Relaxed point defects in Rb3BiBr6 (Pnma)

Each is one defect in a periodic cell, named by the atoms that it adds and removes. Nearby atoms may have rearranged, and its site needn't be the most stable one. Unless it was free, the lattice is the bulk crystal's, which may come from another functional.

One interstitial Br atom (Bi16Br97Rb48, charge +1), loosely relaxed in r2SCAN+rVV10:
161
Lattice="-13.1658 0 8.3971 -13.1658 0 -8.3971 0 -26.7087 0" pbc="T T T"
Bi -13.155 -26.69 -8.39
Rb -13.026 -22.48 -7.775
Rb -13.058 -17.616 -7.734
Br -14.925 -6.692 -7.181
Br -11.291 -10.498 -7.034
Br -14.882 -11.512 -6.947
Br -14.721 -1.792 -6.861
Br -12.213 -25.383 -5.972
Br -16.15 -17.896 -5.988
Br -12.267 -14.569 -6.013
Br -16.125 -22.132 -5.947
Br -11.746 -4.546 -5.924
Br -12.767 -20.04 -5.379
Br -12.221 -9.069 -5.179
Rb -15.486 -25.481 -4.752
Rb -15.558 -9.035 -4.759
Rb -15.221 -4.232 -4.755
Rb -15.488 -14.64 -4.63
Br -8.86 -15.065 -4.387
Bi -19.732 -26.671 -4.182
Bi -6.58 -26.705 -4.179
Br -8.816 -24.98 -4.223
Bi -15.375 -20.01 -4.159
Bi -19.741 -13.364 -4.162
Br -17.48 -1.677 -4.161
Br -17.445 -11.721 -4.125
Bi -10.92 -6.51 -4.078
Rb -11.09 -22.432 -3.644
Rb -11.087 -17.635 -3.62
Rb -19.854 -9.125 -3.578
Rb -6.663 -4.21 -3.602
Rb -19.882 -4.136 -3.553
Rb -10.85 -1.057 -3.637
Rb -10.781 -12.21 -3.53
Rb -6.772 -9.147 -3.524
Br -18.001 -20.007 -3.004
Br -4.836 -20.038 -3.001
Br -13.575 -6.638 -2.951
Br -18.162 -24.872 -2.661
Br -5.05 -15.161 -2.67
Br -5.038 -24.893 -2.643
Br -18.251 -15.198 -2.61
Br -14.585 -17.839 -2.482
Br -14.603 -22.099 -2.406
Br -14.069 -12.048 -2.371
Br -10.183 -4.456 -2.437
Br -14.104 -1.254 -2.408
Br -10.151 -8.599 -2.247
Br -21.172 -22.148 -1.789
Br -8.003 -22.122 -1.768
Br -8.015 -17.856 -1.753
Br -7.597 -12.114 -1.816
Br -3.703 -8.77 -1.796
Br -16.744 -4.52 -1.761
Br -20.683 -1.257 -1.755
Br -7.521 -1.314 -1.762
Br -21.192 -17.87 -1.737
Br -20.472 -12.002 -1.724
Br -16.788 -8.812 -1.664
Br -3.614 -4.532 -1.733
Br -11.585 -24.862 -1.507
Br -11.566 -15.148 -1.543
Br -11.401 -20.034 -1.201
Br -20.097 -6.601 -1.243
Br -6.995 -6.612 -1.195
Rb -17.684 -22.418 -0.556
Rb -4.56 -17.636 -0.576
Rb -4.369 -12.153 -0.582
Br -23.738 -12.006 -0.57
Rb -13.305 -9.137 -0.605
Rb -13.343 -4.145 -0.584
Rb -17.403 -1.152 -0.555
Rb -4.518 -22.428 -0.544
Rb -17.643 -17.659 -0.547
Rb -17.291 -12.175 -0.508
Rb -4.251 -1.163 -0.535
Bi -13.153 -26.67 0.017
Br -15.399 -24.976 0.041
Br -2.243 -24.994 0.032
Bi -21.964 -20.059 -0.049
Bi -8.779 -20.013 -0.041
Br -15.395 -15.058 0.015
Br -2.267 -15.009 0.016
Bi -13.136 -13.385 0.014
Bi -0.096 -13.38 -0.025
Bi -4.404 -6.639 0.039
Br -24.074 -1.7 0.006
Br -10.903 -1.693 -0.04
Br -10.878 -11.658 0.102
Bi -17.512 -6.6 0.057
Rb -21.916 -14.931 0.254
Rb -21.382 -9.221 0.349
Rb -22.063 -25.505 0.562
Rb -8.894 -25.491 0.565
Rb -13.016 -22.475 0.644
Rb -13.038 -17.61 0.6
Rb -8.884 -14.612 0.565
Rb -21.784 -4.24 0.559
Rb -8.619 -4.229 0.616
Rb -8.628 -9.02 0.656
Br -19.362 -20.028 1.196
Br -6.184 -20.013 1.213
Br -14.899 -6.622 1.217
Br -14.729 -1.758 1.543
Br -14.611 -11.579 1.646
Br -22.715 -22.164 1.739
Br -5.241 -8.806 1.709
Br -18.312 -4.466 1.735
Br -18.788 -25.434 1.798
Br -5.618 -25.398 1.791
Br -9.539 -22.126 1.758
Br -22.757 -17.981 1.786
Br -9.552 -17.887 1.772
Br -18.772 -14.652 1.752
Br -5.639 -14.675 1.819
Br -5.15 -4.556 1.801
Br -18.303 -8.671 1.86
Br -12.202 -25.398 2.438
Br -16.138 -22.136 2.436
Br -12.235 -14.754 2.406
Br -11.761 -8.748 2.45
Br -11.711 -4.532 2.445
Br -16.132 -17.909 2.451
Br -21.318 -11.501 2.699
Br -8.032 -11.513 2.665
Br -21.334 -1.822 2.722
Br -8.142 -1.768 2.69
Br -21.595 -6.755 2.95
Br -12.773 -20.024 3.007
Br -8.337 -6.637 3.079
Rb -19.593 -22.493 3.564
Rb -6.429 -22.477 3.565
Rb -19.613 -17.583 3.572
Rb -6.5 -17.562 3.59
Rb -15.301 -9.035 3.614
Rb -15.482 -25.456 3.687
Rb -15.509 -14.606 3.659
Rb -15.212 -4.186 3.661
Bi -19.77 -13.373 4.149
Rb -11.13 -11.865 4.077
Br -8.819 -24.98 4.172
Br -17.523 -11.652 4.208
Bi -10.968 -6.628 4.209
Bi -15.375 -20.035 4.254
Br -8.929 -14.914 4.284
Br -17.478 -1.675 4.263
Rb -11.112 -22.445 4.745
Rb -11.113 -17.619 4.741
Rb -10.819 -1.156 4.784
Br -13.608 -6.614 5.376
Br -14.12 -12.081 5.923
Br -14.599 -22.175 5.954
Br -14.629 -17.912 5.994
Br -10.274 -8.781 6.032
Br -10.217 -4.527 5.993
Br -14.095 -1.282 5.986
Br -11.586 -24.894 6.876
Br -11.782 -15.258 6.895
Br -11.414 -20.03 7.182
Rb -13.551 -9.112 7.618
Rb -13.316 -4.186 7.786

One interstitial Br atom (Bi16Br97Rb48, charge -1), relaxed in r2SCAN+rVV10:
161
Lattice="-13.1658 0 8.3971 -13.1658 0 -8.3971 0 -26.7087 0" pbc="T T T"
Rb -13.024 -22.497 -7.77
Rb -13.025 -17.565 -7.771
Br -14.978 -6.677 -7.105
Br -14.794 -11.603 -6.876
Br -14.792 -1.753 -6.878
Br -12.228 -25.406 -5.98
Br -16.129 -22.142 -5.961
Br -16.13 -17.921 -5.962
Br -12.228 -14.658 -5.979
Br -11.989 -9.345 -5.468
Br -11.983 -4.012 -5.471
Br -12.761 -20.031 -5.396
Rb -15.502 -25.519 -4.786
Rb -15.502 -14.546 -4.785
Rb -15.327 -9.115 -4.747
Rb -15.322 -4.238 -4.746
Bi -11.079 -6.68 -4.567
Br -8.853 -25.038 -4.238
Br -8.854 -15.025 -4.238
Br -17.513 -11.683 -4.155
Br -17.513 -1.672 -4.155
Bi -15.365 -20.031 -4.149
Rb -11.115 -22.471 -3.655
Rb -11.115 -17.592 -3.656
Rb -10.82 -12.025 -3.638
Rb -19.902 -9.142 -3.576
Rb -19.902 -4.212 -3.575
Rb -10.818 -1.332 -3.639
Rb -6.734 -9.125 -3.548
Rb -6.737 -4.232 -3.55
Br -13.612 -6.677 -3.102
Br -17.987 -20.031 -2.993
Br -4.83 -20.031 -2.998
Br -18.181 -24.871 -2.704
Br -5.029 -24.896 -2.693
Br -18.181 -15.192 -2.704
Br -5.029 -15.168 -2.693
Br -10.167 -8.59 -2.455
Br -10.168 -4.766 -2.456
Br -14.597 -22.158 -2.427
Br -14.597 -17.903 -2.428
Br -14.132 -12.108 -2.407
Br -14.132 -1.248 -2.409
Br -21.173 -22.153 -1.774
Br -8.018 -22.162 -1.782
Br -21.173 -17.907 -1.773
Br -8.018 -17.898 -1.78
Br -20.693 -12.112 -1.808
Br -7.529 -12.067 -1.799
Br -7.53 -1.29 -1.8
Br -20.693 -1.242 -1.808
Br -16.807 -8.821 -1.735
Br -3.595 -8.782 -1.746
Br -3.596 -4.573 -1.746
Br -16.806 -4.535 -1.736
Br -11.611 -24.884 -1.509
Br -11.612 -15.179 -1.509
Br -11.412 -20.031 -1.216
Br -20.14 -6.676 -1.207
Br -6.963 -6.678 -1.183
Rb -13.259 -9.099 -0.735
Rb -13.259 -4.257 -0.733
Rb -4.53 -22.462 -0.559
Rb -4.531 -17.601 -0.559
Rb -4.257 -12.125 -0.586
Rb -4.256 -1.229 -0.588
Rb -17.692 -22.461 -0.549
Rb -17.693 -17.602 -0.549
Rb -17.429 -12.123 -0.526
Rb -17.429 -1.233 -0.527
Bi -21.946 -20.031 -0.051
Bi -8.791 -20.031 -0.064
Br -24.056 -11.683 -0.054
Br -10.914 -11.648 -0.06
Br -24.056 -1.671 -0.056
Br -10.914 -1.709 -0.061
Br -2.251 -24.994 -0.007
Br -2.252 -15.069 -0.007
Bi -13.17 -13.342 -0.001
Bi -0.006 -13.341 -0.003
Bi -13.17 -0.014 -0.002
Bi -0.005 -0.013 -0.005
Br -15.429 -25.017 0.054
Br -15.43 -15.047 0.055
Bi -17.551 -6.678 0.062
Bi -4.389 -6.678 0.06
Rb -8.917 -25.522 0.537
Rb -8.917 -14.543 0.536
Rb -8.686 -9.066 0.536
Rb -8.686 -4.289 0.535
Rb -22.095 -25.512 0.558
Rb -13.028 -22.504 0.632
Rb -13.029 -17.559 0.631
Rb -22.096 -14.55 0.559
Rb -21.886 -9.019 0.571
Rb -21.894 -4.341 0.576
Br -24.288 -6.682 0.738
Br -19.344 -20.032 1.201
Br -6.183 -20.031 1.182
Br -14.911 -6.678 1.171
Br -14.705 -11.51 1.515
Br -14.706 -1.845 1.515
Br -5.639 -25.389 1.74
Br -9.55 -22.142 1.744
Br -9.551 -17.921 1.745
Br -5.64 -14.675 1.741
Br -5.201 -8.841 1.74
Br -5.2 -4.515 1.741
Br -18.815 -25.401 1.757
Br -22.711 -22.148 1.755
Br -22.711 -17.915 1.756
Br -18.817 -14.663 1.757
Br -18.297 -8.796 1.793
Br -18.298 -4.561 1.794
Br -12.226 -25.411 2.436
Br -16.135 -22.158 2.445
Br -16.136 -17.905 2.444
Br -12.227 -14.654 2.437
Br -11.758 -8.766 2.391
Br -11.758 -4.59 2.392
Br -8.136 -11.568 2.635
Br -21.27 -11.538 2.621
Br -21.268 -1.817 2.618
Br -8.136 -1.787 2.634
Br -12.77 -20.031 2.99
Br -8.331 -6.677 2.976
Br -21.447 -6.681 3.085
Rb -19.615 -22.506 3.564
Rb -6.442 -22.487 3.555
Rb -19.616 -17.558 3.564
Rb -6.442 -17.576 3.556
Rb -15.491 -25.534 3.652
Rb -15.491 -14.531 3.654
Rb -15.18 -9.064 3.665
Rb -15.18 -4.293 3.665
Br -8.845 -24.984 4.144
Br -8.846 -15.079 4.144
Bi -6.591 -26.688 4.176
Bi -15.375 -20.031 4.241
Bi -6.591 -13.375 4.176
Bi -19.754 -13.338 4.176
Br -17.487 -11.652 4.213
Bi -10.947 -6.678 4.161
Br -17.488 -1.704 4.213
Bi -19.755 -0.017 4.175
Rb -11.111 -22.449 4.741
Rb -11.113 -17.612 4.741
Rb -10.84 -12.152 4.728
Rb -10.839 -1.202 4.728
Br -13.519 -6.679 5.457
Br -10.13 -8.877 5.844
Br -10.132 -4.479 5.845
Br -14.592 -22.145 5.965
Br -14.592 -17.915 5.964
Br -14.1 -12.031 5.99
Br -14.099 -1.324 5.989
Br -11.611 -24.882 6.867
Br -11.612 -15.18 6.868
Br -11.401 -20.031 7.188
Rb -13.193 -4.269 7.948
Rb -13.195 -9.089 7.952

One interstitial Rb atom (Bi16Br96Rb49, charge +1), relaxed in r2SCAN+rVV10:
161
Lattice="-13.1658 0 8.3971 -13.1658 0 -8.3971 0 -26.7087 0" pbc="T T T"
Rb -13.02 -22.512 -7.766
Rb -13.046 -17.593 -7.833
Br -14.942 -6.703 -7.151
Br -14.756 -1.79 -6.87
Br -14.552 -11.512 -6.844
Br -12.154 -14.675 -6.108
Br -12.227 -25.426 -5.969
Br -16.123 -22.173 -5.965
Br -16.125 -17.963 -6.039
Br -11.768 -4.589 -5.962
Br -11.865 -8.855 -5.847
Br -12.755 -20.037 -5.426
Br -8.416 -6.666 -5.334
Rb -15.388 -14.711 -4.943
Rb -15.509 -25.532 -4.753
Rb -15.203 -4.239 -4.777
Rb -15.328 -9.102 -4.658
Br -17.467 -11.806 -4.618
Br -8.881 -14.997 -4.29
Br -8.836 -25.017 -4.228
Bi -15.355 -20.052 -4.184
Bi -11.032 -6.665 -4.184
Bi -19.752 -0.02 -4.169
Bi -6.59 -0.016 -4.187
Bi -6.634 -13.344 -4.104
Br -17.508 -1.734 -4.111
Rb -11.129 -22.48 -3.674
Rb -10.809 -12.068 -3.73
Rb -11.103 -17.654 -3.642
Rb -6.685 -4.242 -3.593
Rb -10.838 -1.179 -3.618
Rb -19.908 -9.195 -3.543
Rb -19.926 -4.24 -3.515
Rb -6.81 -9.112 -3.334
Br -17.985 -20.055 -3.035
Br -4.854 -20.025 -3.01
Br -18.098 -15.403 -2.961
Br -13.648 -6.679 -2.948
Br -18.187 -24.911 -2.657
Br -5.031 -24.914 -2.664
Br -5.111 -15.167 -2.66
Br -13.955 -12.069 -2.58
Br -14.579 -17.881 -2.497
Br -14.595 -22.147 -2.433
Br -10.238 -8.782 -2.37
Br -10.236 -4.56 -2.424
Br -14.117 -1.295 -2.414
Br -16.8 -4.655 -1.858
Br -8.035 -22.159 -1.801
Br -21.17 -22.117 -1.806
Br -8.043 -17.874 -1.772
Br -7.533 -1.328 -1.773
Br -21.167 -17.854 -1.733
Br -20.365 -12.172 -1.74
Br -7.569 -12.094 -1.688
Br -3.609 -8.786 -1.719
Br -3.624 -4.561 -1.729
Br -20.709 -1.308 -1.744
Br -11.658 -15.161 -1.559
Br -11.602 -24.9 -1.512
Br -16.952 -9.078 -1.468
Rb -16.962 -12.665 -1.431
Br -11.428 -20.067 -1.226
Br -20.167 -6.77 -1.079
Br -7.012 -6.622 -1.126
Rb -4.505 -22.45 -0.578
Rb -17.685 -22.45 -0.561
Rb -17.664 -17.679 -0.611
Rb -4.541 -17.637 -0.577
Rb -13.326 -9.147 -0.624
Rb -13.293 -4.182 -0.63
Rb -4.263 -1.188 -0.562
Rb -17.429 -1.21 -0.532
Rb -4.315 -11.99 -0.254
Bi -8.806 -20.06 -0.08
Br -2.283 -14.969 -0.063
Br -23.964 -11.73 -0.128
Bi -0.01 -26.705 0
Br -15.428 -25.013 0.043
Br -2.256 -25.002 0.02
Bi -21.942 -20.042 -0.046
Bi -13.165 -13.367 -0.025
Br -10.936 -11.671 0.012
Br -24.1 -1.723 -0.019
Br -10.912 -1.697 -0.015
Bi -13.172 0.001 0.01
Br -15.371 -15.166 0.063
Bi -4.385 -6.654 0.079
Bi -17.527 -6.554 0.101
Rb -22.061 -14.714 0.392
Rb -8.981 -14.654 0.502
Rb -22.087 -25.539 0.573
Rb -8.913 -25.527 0.575
Rb -13.034 -22.516 0.633
Rb -13.028 -17.629 0.613
Rb -8.685 -9.063 0.62
Rb -22.203 -8.922 0.639
Rb -21.828 -4.246 0.566
Rb -8.658 -4.235 0.58
Rb -18.398 -11.047 1.13
Br -6.195 -20.074 1.15
Br -19.342 -20.033 1.194
Br -14.887 -6.629 1.175
Br -14.972 -11.545 1.343
Br -14.727 -1.823 1.534
Br -18.299 -4.324 1.587
Br -22.691 -22.159 1.74
Br -9.552 -22.153 1.742
Br -9.608 -17.936 1.739
Br -5.752 -14.784 1.654
Br -5.63 -25.467 1.798
Br -18.809 -25.444 1.788
Br -22.724 -17.925 1.771
Br -18.8 -14.509 1.8
Br -5.204 -8.798 1.782
Br -5.152 -4.559 1.822
Br -12.228 -25.424 2.436
Br -16.178 -17.913 2.421
Br -12.251 -14.604 2.381
Br -11.759 -8.822 2.431
Br -11.739 -4.549 2.449
Br -16.147 -22.159 2.453
Br -18.172 -8.066 2.453
Br -8.129 -11.601 2.66
Br -21.282 -11.36 2.729
Br -21.328 -1.831 2.698
Br -8.159 -1.832 2.719
Br -12.794 -20.053 2.993
Br -8.342 -6.68 3.034
Rb -6.422 -22.532 3.544
Rb -6.551 -17.709 3.515
Rb -19.635 -17.568 3.544
Rb -15.508 -25.525 3.644
Rb -19.603 -22.511 3.557
Rb -15.072 -9.145 3.713
Rb -15.225 -4.263 3.668
Rb -15.474 -14.65 3.779
Bi -6.575 -13.488 4.067
Br -8.83 -25.008 4.174
Bi -15.398 -20.032 4.234
Br -8.873 -15.074 4.168
Bi -10.973 -6.665 4.158
Br -17.496 -1.716 4.237
Br -17.517 -11.627 4.365
Rb -11.118 -22.468 4.739
Rb -10.861 -12.14 4.673
Rb -11.091 -17.706 4.759
Rb -10.843 -1.185 4.776
Br -13.561 -6.664 5.432
Br -14.617 -17.851 5.908
Br -14.085 -11.99 5.927
Br -10.205 -8.846 5.913
Br -14.602 -22.114 5.985
Br -10.214 -4.594 5.984
Br -14.122 -1.292 5.977
Br -11.67 -15.169 6.739
Br -11.597 -24.904 6.877
Br -11.403 -20.057 7.197
Rb -13.308 -9.127 7.788
Rb -13.35 -4.199 7.788
Bi -13.134 -13.341 8.322

One interstitial Bi atom (Bi17Br96Rb48, charge +3), relaxed in r2SCAN+rVV10:
161
Lattice="-13.1658 0 8.3971 -13.1658 0 -8.3971 0 -26.7087 0" pbc="T T T"
Bi -13.166 -26.685 -8.381
Rb -13.046 -17.706 -7.87
Rb -13.024 -22.522 -7.803
Br -14.924 -6.657 -7.057
Br -14.761 -1.756 -6.832
Br -14.417 -11.56 -6.707
Br -16.129 -18.03 -6.181
Br -12.279 -14.865 -6.153
Br -12.214 -25.399 -5.973
Br -16.097 -22.188 -5.973
Br -11.85 -8.75 -5.896
Br -11.709 -4.583 -5.872
Br -12.719 -20.061 -5.45
Br -8.335 -6.68 -5.27
Rb -15.498 -14.872 -4.965
Rb -15.491 -25.542 -4.757
Br -8.846 -14.792 -4.738
Rb -15.138 -4.161 -4.676
Br -17.44 -11.831 -4.564
Rb -15.323 -9.085 -4.64
Rb -11.118 -11.903 -4.532
Bi -19.744 -26.7 -4.165
Br -8.819 -25.01 -4.225
Bi -15.331 -20.06 -4.247
Bi -6.582 -0.006 -4.154
Bi -6.643 -13.335 -4.148
Bi -10.966 -6.65 -4.12
Br -17.512 -1.753 -4.043
Rb -11.129 -22.497 -3.688
Rb -11.134 -17.603 -3.716
Rb -10.839 -1.148 -3.6
Rb -20.06 -9.214 -3.515
Rb -19.956 -4.156 -3.495
Rb -6.736 -4.189 -3.444
Br -17.956 -20.064 -3.096
Rb -6.804 -9.054 -3.1
Br -4.867 -20.044 -3.037
Br -5.122 -15.276 -3.038
Br -18.203 -15.471 -2.914
Br -13.616 -6.698 -2.903
Br -18.163 -24.878 -2.698
Br -5.018 -24.906 -2.656
Br -14.547 -17.796 -2.619
Br -13.959 -11.932 -2.521
Br -14.582 -22.095 -2.447
Br -10.199 -8.913 -2.428
Br -14.118 -1.329 -2.398
Br -10.225 -4.597 -2.333
Br -8.046 -22.092 -1.882
Br -20.517 -12.233 -1.921
Br -21.164 -22.147 -1.841
Br -21.117 -17.955 -1.814
Br -8.109 -17.707 -1.821
Br -7.511 -12.233 -1.755
Br -16.818 -4.68 -1.724
Br -3.62 -4.582 -1.688
Br -20.71 -1.258 -1.717
Br -7.535 -1.289 -1.721
Br -11.667 -15.026 -1.626
Br -3.598 -8.838 -1.585
Br -11.605 -24.92 -1.522
Rb -17.047 -12.766 -1.426
Br -11.427 -20.023 -1.294
Br -20.15 -6.64 -1.067
Br -7.007 -6.569 -0.99
Br -17.598 -9.488 -0.904
Rb -17.491 -17.795 -0.652
Rb -4.611 -17.581 -0.658
Rb -17.667 -22.447 -0.62
Rb -4.472 -22.433 -0.595
Rb -13.156 -9.113 -0.585
Rb -13.279 -4.173 -0.569
Rb -4.244 -1.165 -0.558
Rb -17.423 -1.051 -0.56
Bi -8.812 -20.022 -0.151
Br -2.378 -14.804 -0.239
Bi -21.934 -20.116 -0.083
Rb -21.955 -14.944 -0.116
Bi -13.118 -13.354 -0.068
Bi -13.172 -26.701 0.017
Br -15.396 -24.972 0.027
Br -2.244 -24.994 0.008
Br -15.301 -15.142 0.035
Br -24.093 -1.713 0.034
Br -10.923 -1.705 0.004
Br -23.844 -11.876 0.141
Br -10.89 -11.679 0.105
Bi -4.356 -6.596 0.174
Bi -17.55 -6.483 0.182
Rb -4.464 -11.809 0.268
Rb -8.974 -14.719 0.501
Rb -22.079 -25.538 0.596
Rb -8.902 -25.518 0.566
Rb -12.993 -22.498 0.591
Rb -13.031 -17.645 0.57
Rb -22.238 -8.784 0.558
Rb -21.851 -4.204 0.627
Rb -8.651 -4.171 0.646
Rb -8.757 -8.965 0.686
Br -19.32 -20.066 1.123
Br -6.199 -20.055 1.057
Br -14.905 -6.663 1.21
Br -15.171 -11.333 1.384
Br -18.598 -13.815 1.522
Br -14.78 -1.821 1.508
Br -5.723 -14.882 1.614
Br -22.668 -22.173 1.734
Br -9.536 -22.085 1.672
Br -22.738 -17.902 1.685
Br -9.623 -17.929 1.708
Bi -17.965 -10.879 1.73
Br -18.789 -25.467 1.811
Br -5.605 -25.488 1.8
Br -18.255 -4.444 1.788
Br -5.099 -4.525 1.893
Br -5.204 -8.705 1.953
Br -12.21 -14.595 2.316
Br -12.22 -25.412 2.424
Br -16.144 -22.152 2.383
Br -16.193 -17.827 2.487
Br -7.991 -11.65 2.478
Br -11.727 -8.768 2.457
Br -11.73 -4.537 2.502
Br -20.782 -10.964 2.578
Br -17.959 -8.252 2.706
Br -21.312 -1.86 2.767
Br -8.182 -1.799 2.762
Br -12.81 -20.041 2.963
Br -8.337 -6.627 3.105
Rb -19.574 -22.538 3.52
Rb -6.403 -22.512 3.483
Rb -19.753 -17.755 3.495
Rb -6.541 -17.771 3.46
Rb -15.498 -25.519 3.658
Rb -15.103 -4.161 3.772
Rb -14.799 -9.107 3.938
Bi -6.58 -13.544 4.026
Br -8.8 -24.97 4.136
Br -8.884 -15.103 4.147
Bi -15.419 -20.083 4.187
Bi -10.953 -6.599 4.229
Br -17.511 -1.755 4.266
Rb -15.002 -14.953 4.378
Br -17.36 -11.545 4.378
Rb -10.725 -12.135 4.625
Rb -11.149 -22.516 4.667
Rb -11.001 -17.824 4.759
Rb -10.832 -1.118 4.827
Br -13.512 -6.567 5.565
Br -14.612 -22.179 5.896
Br -10.279 -8.904 5.92
Br -14.635 -18.004 6.009
Br -13.918 -11.882 5.953
Br -10.193 -4.565 6.039
Br -14.113 -1.312 5.999
Br -11.831 -15.172 6.567
Br -11.58 -24.909 6.877
Br -11.386 -20.135 7.159
Rb -13.323 -9.088 7.871
Rb -13.341 -4.14 7.9
Bi -13.12 -13.364 8.328

One interstitial Bi atom (Bi17Br96Rb48, charge +2, atomic moments summing to 0.7 μB), loosely relaxed in r2SCAN+rVV10:
161
Lattice="-13.1658 0 8.3971 -13.1658 0 -8.3971 0 -26.7087 0" pbc="T T T"
Bi -13.157 -26.701 -8.392
Rb -13.048 -17.646 -7.902
Rb -13.006 -22.516 -7.832
Br -14.927 -6.649 -7.025
Br -14.755 -1.753 -6.836
Br -14.431 -11.524 -6.716
Br -16.096 -17.99 -6.13
Br -12.279 -14.843 -6.116
Br -12.218 -25.393 -5.983
Br -16.094 -22.182 -6.029
Br -11.686 -4.605 -5.886
Br -11.799 -8.799 -5.834
Br -12.717 -20.047 -5.485
Br -8.305 -6.709 -5.235
Rb -15.48 -14.802 -4.931
Rb -15.493 -25.528 -4.77
Br -8.838 -14.861 -4.66
Br -17.46 -11.839 -4.656
Rb -15.128 -4.161 -4.671
Rb -15.315 -9.073 -4.606
Rb -11.025 -11.949 -4.384
Bi -15.318 -20.074 -4.263
Br -8.824 -25.005 -4.247
Bi -19.742 -0.001 -4.161
Bi -6.581 -0.003 -4.168
Bi -10.945 -6.667 -4.096
Bi -6.585 -13.371 -3.99
Br -17.499 -1.726 -4.044
Rb -11.122 -22.491 -3.719
Rb -11.143 -17.564 -3.728
Rb -10.826 -1.158 -3.587
Rb -19.914 -9.201 -3.496
Rb -19.937 -4.19 -3.452
Rb -6.704 -4.194 -3.466
Br -17.958 -20.074 -3.129
Br -4.863 -20.019 -3.064
Rb -6.719 -9.106 -3.143
Br -18.199 -15.402 -2.927
Br -13.578 -6.663 -2.895
Br -5.218 -15.405 -2.846
Br -18.165 -24.873 -2.7
Br -5.021 -24.882 -2.682
Br -14.548 -17.868 -2.605
Br -13.963 -11.962 -2.554
Br -14.573 -22.155 -2.497
Br -10.195 -8.889 -2.379
Br -14.1 -1.322 -2.385
Br -10.194 -4.574 -2.329
Br -21.169 -22.103 -1.898
Br -8.047 -22.096 -1.9
Br -20.528 -12.215 -1.936
Br -21.15 -17.877 -1.803
Br -8.126 -17.797 -1.829
Br -7.696 -12.213 -1.724
Br -16.774 -4.596 -1.736
Br -20.704 -1.251 -1.715
Br -7.529 -1.269 -1.732
Br -11.674 -15.017 -1.627
Br -3.561 -8.742 -1.585
Br -3.61 -4.534 -1.649
Br -11.596 -24.915 -1.53
Br -16.884 -9.014 -1.493
Rb -17.105 -12.549 -1.45
Br -11.449 -20.024 -1.311
Br -20.104 -6.731 -1.068
Br -6.99 -6.591 -1.019
Rb -17.557 -17.758 -0.698
Rb -17.651 -22.434 -0.635
Rb -4.48 -22.418 -0.626
Rb -4.552 -17.652 -0.597
Rb -13.3 -9.125 -0.572
Rb -4.243 -1.16 -0.557
Rb -13.26 -4.185 -0.533
Rb -17.417 -1.1 -0.525
Bi -8.84 -20.033 -0.16
Br -15.378 -15.125 -0.182
Br -2.338 -14.807 -0.225
Bi -21.947 -20.075 -0.122
Bi -13.192 -13.349 -0.082
Bi -13.162 -26.699 0.024
Br -15.402 -24.982 0.03
Br -2.234 -24.995 -0.033
Rb -21.92 -14.891 0.039
Bi -26.258 -13.326 -0.033
Br -24.083 -1.722 0.042
Br -10.909 -1.695 0.032
Bi -17.453 -6.558 0.075
Br -23.827 -11.848 0.221
Rb -4.443 -11.815 0.157
Br -10.997 -11.644 0.2
Bi -4.36 -6.587 0.189
Rb -13.066 -17.598 0.545
Rb -9.026 -14.685 0.509
Rb -22.086 -25.553 0.591
Rb -8.907 -25.526 0.575
Rb -13.007 -22.494 0.571
Rb -22.135 -8.855 0.622
Rb -8.786 -8.959 0.695
Rb -21.787 -4.263 0.656
Rb -8.647 -4.219 0.67
Br -19.333 -20.055 1.096
Br -6.224 -20.069 1.076
Br -14.88 -6.655 1.282
Br -15.216 -11.452 1.383
Br -14.744 -1.798 1.547
Br -5.749 -14.879 1.579
Br -22.675 -22.167 1.678
Br -9.564 -22.134 1.658
Br -22.763 -17.932 1.677
Br -9.64 -17.942 1.692
Br -18.545 -14.09 1.708
Bi -18.115 -11.143 1.707
Br -18.796 -25.458 1.791
Br -5.607 -25.496 1.789
Br -18.27 -4.514 1.787
Br -5.213 -8.73 1.89
Br -5.13 -4.509 1.921
Br -12.349 -14.626 2.337
Br -12.223 -25.394 2.431
Br -16.142 -22.124 2.379
Br -16.205 -17.808 2.419
Br -18.097 -8.388 2.41
Br -8.017 -11.611 2.489
Br -11.78 -8.777 2.51
Br -20.869 -11.161 2.64
Br -11.717 -4.523 2.553
Br -21.317 -1.845 2.757
Br -8.165 -1.82 2.768
Br -12.813 -20.024 2.927
Br -8.338 -6.657 3.136
Rb -19.587 -22.519 3.493
Rb -6.417 -22.532 3.46
Rb -19.769 -17.713 3.473
Rb -6.567 -17.738 3.466
Rb -15.494 -25.517 3.653
Rb -15.172 -4.2 3.754
Rb -14.963 -9.183 3.902
Bi -6.592 -13.524 3.987
Br -8.814 -24.991 4.139
Bi -15.419 -20.013 4.149
Br -8.907 -15.086 4.086
Bi -10.967 -6.64 4.262
Br -17.498 -1.718 4.275
Rb -15.198 -14.78 4.378
Rb -10.713 -12.106 4.624
Rb -11.154 -22.501 4.655
Rb -11.085 -17.721 4.716
Rb -10.829 -1.171 4.817
Br -17.388 -11.784 4.925
Br -13.55 -6.618 5.538
Br -14.611 -22.09 5.905
Br -14.619 -17.891 5.916
Br -13.827 -11.832 5.991
Br -10.227 -8.884 5.978
Br -14.1 -1.323 5.998
Br -10.196 -4.597 6.093
Br -11.744 -15.13 6.649
Br -11.578 -24.922 6.853
Br -11.397 -20.087 7.116
Rb -13.281 -9.053 7.913
Rb -13.33 -4.174 7.892
